Relaxed structures: Fm-3m Al(110) on Fm-3m Rb2S(110)

11 cells of Al(110) on 3 of Rb2S(110), with [3-3-2] along [1-1-2]; the film is strained by +1.3% and +1.3% in the plane and −0.8% along its normal. The learned potential PET-MAD placed the film on the substrate, for up to three pairs of terminations. DFT then relaxed up to 6 Å on each side of the interface, with the rest of the substrate held and the rest of the film rigid, and the same atoms of each slab alone.

The interface (Al99Rb42S21), relaxed in r2SCAN+rVV10:
162
Lattice="5.4566 7.7169 0 -10.9133 7.7169 0 0 0 44.8" pbc="T T F"
Rb -8.188 5.889 7.213
Rb -2.732 5.889 7.213
Rb 2.725 5.889 7.213
Rb -8.189 9.541 7.213
Rb -2.733 9.541 7.213
Rb 2.724 9.541 7.213
S -5.465 7.714 7.444
S -0.009 7.714 7.444
S 5.448 7.714 7.444
S -2.735 3.857 9.89
S 2.721 3.857 9.89
S -2.735 11.574 9.89
Rb -0.003 1.948 10.036
Rb -5.461 5.764 10.041
Rb -0.005 5.764 10.041
Rb -5.459 9.665 10.036
Rb -0.003 9.665 10.036
Rb -5.461 13.481 10.041
S 0 0 12.721
Rb -2.728 1.929 12.721
Rb -8.185 5.788 12.721
Rb -2.728 5.788 12.721
Rb 2.728 5.788 12.721
S -5.457 7.717 12.721
S 0 7.717 12.721
Rb -8.185 9.646 12.721
Rb -2.728 9.646 12.721
Rb 0 1.929 15.45
S -2.728 3.858 15.45
S 2.728 3.858 15.45
Rb -5.457 5.788 15.45
Rb 0 5.788 15.45
Rb -5.457 9.646 15.45
Rb 0 9.646 15.45
S -2.728 11.575 15.45
Rb -5.457 13.505 15.45
S 0 0 18.178
Rb -2.728 1.929 18.178
Rb -8.185 5.788 18.178
Rb -2.728 5.788 18.178
Rb 2.728 5.788 18.178
S -5.457 7.717 18.178
S 0 7.717 18.178
Rb -8.185 9.646 18.178
Rb -2.728 9.646 18.178
S -2.74 3.848 20.799
Rb 0.05 5.667 20.768
Rb -0.108 9.785 20.756
Rb 0.097 1.987 20.928
Rb -5.579 5.751 20.925
S -8.082 11.58 20.918
S -2.82 11.592 20.898
Rb -5.429 13.536 20.896
Rb -5.403 9.596 21.042
S -0.1 7.763 23.15
Rb -2.892 5.774 23.409
Rb -2.7 1.936 23.454
Rb 3.022 5.859 23.681
Rb -2.971 13.374 23.722
S 0.145 0.22 23.762
S -5.68 7.498 23.821
Rb -8.036 9.775 23.797
Rb -2.791 9.556 24.373
Al 0.01 7.32 25.323
Al -6.048 7.324 26.117
Al -10.534 7.939 26.091
Al -1.245 12.276 26.546
Al -5.369 12.827 26.521
Al 0.992 2.981 26.6
Al -2.886 3.76 26.62
Al 1.459 5.651 26.645
Al -2.231 6.517 26.645
Al 1.968 8.679 26.629
Al -5.754 10.122 26.602
Al -8.547 6.298 27.654
Al -8.064 8.957 27.663
Al 3.79 6.872 27.755
Al -4.041 8.346 27.833
Al -3.518 11.171 27.835
Al -1.166 1.92 27.851
Al -4.579 5.593 27.864
Al 0.289 10.47 27.894
Al -7.594 11.769 27.856
Al -0.673 4.717 28.005
Al -0.16 7.678 28.012
Al -6.337 7.317 29.207
Al -10.296 7.947 29.193
Al -5.317 12.881 29.246
Al 1.119 2.987 29.305
Al -2.917 3.746 29.338
Al 1.587 5.853 29.329
Al -2.366 6.58 29.34
Al 2.089 8.669 29.33
Al -1.889 9.405 29.255
Al -5.844 10.084 29.308
Al -1.379 12.266 29.274
Al -1.121 1.984 30.702
Al -0.64 4.789 30.737
Al -4.622 5.549 30.699
Al -8.572 6.238 30.665
Al 3.842 6.917 30.665
Al -4.107 8.339 30.693
Al -8.073 9.022 30.683
Al 0.334 10.454 30.709
Al -3.609 11.15 30.68
Al -7.564 11.825 30.685
Al -0.151 7.63 30.751
Al 1.098 3.066 32.112
Al -2.87 3.767 32.112
Al 1.595 5.872 32.112
Al -2.374 6.573 32.112
Al -6.342 7.275 32.112
Al -10.311 7.976 32.112
Al 2.091 8.678 32.112
Al -1.878 9.38 32.112
Al -5.846 10.081 32.112
Al -1.382 12.186 32.112
Al -5.35 12.887 32.112
Al -1.135 2.011 33.537
Al -0.639 4.817 33.537
Al -4.608 5.519 33.537
Al -8.576 6.22 33.537
Al 3.825 6.922 33.537
Al -0.143 7.623 33.537
Al -4.112 8.325 33.537
Al -8.08 9.026 33.537
Al 0.353 10.429 33.537
Al -3.616 11.131 33.537
Al -7.584 11.832 33.537
Al 1.098 3.063 34.889
Al -2.87 3.764 34.889
Al 1.594 5.869 34.889
Al -2.374 6.57 34.889
Al -6.343 7.272 34.889
Al -10.311 7.973 34.889
Al 2.09 8.675 34.889
Al -1.878 9.376 34.889
Al -5.847 10.078 34.889
Al -1.382 12.183 34.889
Al -5.35 12.884 34.889
Al -1.136 2.001 36.358
Al -0.64 4.807 36.358
Al -4.608 5.509 36.358
Al -8.577 6.21 36.358
Al 3.825 6.912 36.358
Al -0.144 7.613 36.358
Al -4.112 8.315 36.358
Al -8.081 9.016 36.358
Al 0.352 10.419 36.358
Al -3.616 11.121 36.358
Al -7.584 11.822 36.358
Al 1.096 3.051 37.641
Al -2.872 3.753 37.641
Al 1.592 5.857 37.641
Al -2.376 6.559 37.641
Al -6.345 7.26 37.641
Al -10.313 7.962 37.641
Al 2.088 8.663 37.641
Al -1.88 9.365 37.641
Al -5.848 10.067 37.641
Al -1.384 12.171 37.641
Al -5.352 12.873 37.641

The strained slab of Fm-3m Al(110) alone (Al99), relaxed in r2SCAN+rVV10:
99
Lattice="5.4566 7.7169 0 -10.9133 7.7169 0 0 0 25.6" pbc="T T F"
Al 1.101 3.075 7.187
Al -2.868 3.777 7.187
Al 1.597 5.882 7.187
Al -2.371 6.583 7.187
Al -6.34 7.285 7.187
Al -10.308 7.986 7.187
Al 2.093 8.688 7.187
Al -1.875 9.389 7.187
Al -5.844 10.091 7.187
Al -1.379 12.195 7.187
Al -5.348 12.897 7.187
Al -1.131 2.023 8.522
Al -0.635 4.829 8.522
Al -4.604 5.531 8.522
Al -8.572 6.233 8.522
Al 3.829 6.934 8.522
Al -0.139 7.636 8.522
Al -4.108 8.337 8.522
Al -8.076 9.039 8.522
Al 0.357 10.442 8.522
Al -3.612 11.143 8.522
Al -7.58 11.845 8.522
Al 1.101 3.077 9.962
Al -2.867 3.778 9.962
Al 1.597 5.883 9.962
Al -2.371 6.585 9.962
Al -6.34 7.286 9.962
Al -10.308 7.988 9.962
Al 2.093 8.689 9.962
Al -1.875 9.391 9.962
Al -5.844 10.092 9.962
Al -1.379 12.197 9.962
Al -5.348 12.898 9.962
Al -1.131 2.026 11.369
Al -0.635 4.832 11.369
Al -4.603 5.533 11.369
Al -8.572 6.235 11.369
Al 3.829 6.936 11.369
Al -0.139 7.638 11.369
Al -4.107 8.339 11.369
Al -8.076 9.041 11.369
Al 0.357 10.444 11.369
Al -3.611 11.146 11.369
Al -7.58 11.847 11.369
Al 1.102 3.08 12.794
Al -2.867 3.781 12.794
Al 1.598 5.886 12.794
Al -2.371 6.588 12.794
Al -6.339 7.289 12.794
Al -10.308 7.99 12.794
Al 2.094 8.692 12.794
Al -1.875 9.394 12.794
Al -5.843 10.095 12.794
Al -1.379 12.2 12.794
Al -5.347 12.901 12.794
Al -1.132 2.025 14.218
Al -0.636 4.831 14.218
Al -4.605 5.533 14.218
Al -8.573 6.234 14.218
Al 3.828 6.936 14.218
Al -0.14 7.637 14.218
Al -4.109 8.339 14.218
Al -8.077 9.04 14.218
Al 0.356 10.444 14.218
Al -3.613 11.145 14.218
Al -7.581 11.847 14.218
Al 1.101 3.077 15.571
Al -2.867 3.778 15.571
Al 1.597 5.883 15.571
Al -2.371 6.584 15.571
Al -6.34 7.286 15.571
Al -10.308 7.987 15.571
Al 2.093 8.689 15.571
Al -1.875 9.39 15.571
Al -5.843 10.092 15.571
Al -1.379 12.197 15.571
Al -5.347 12.898 15.571
Al -1.133 2.015 17.04
Al -0.637 4.821 17.04
Al -4.605 5.523 17.04
Al -8.573 6.224 17.04
Al 3.828 6.926 17.04
Al -0.14 7.627 17.04
Al -4.109 8.329 17.04
Al -8.078 9.03 17.04
Al 0.356 10.433 17.04
Al -3.613 11.135 17.04
Al -7.581 11.836 17.04
Al 1.099 3.065 18.323
Al -2.869 3.767 18.323
Al 1.596 5.871 18.323
Al -2.373 6.573 18.323
Al -6.341 7.274 18.323
Al -10.31 7.976 18.323
Al 2.091 8.678 18.323
Al -1.877 9.379 18.323
Al -5.845 10.081 18.323
Al -1.381 12.185 18.323
Al -5.349 12.887 18.323
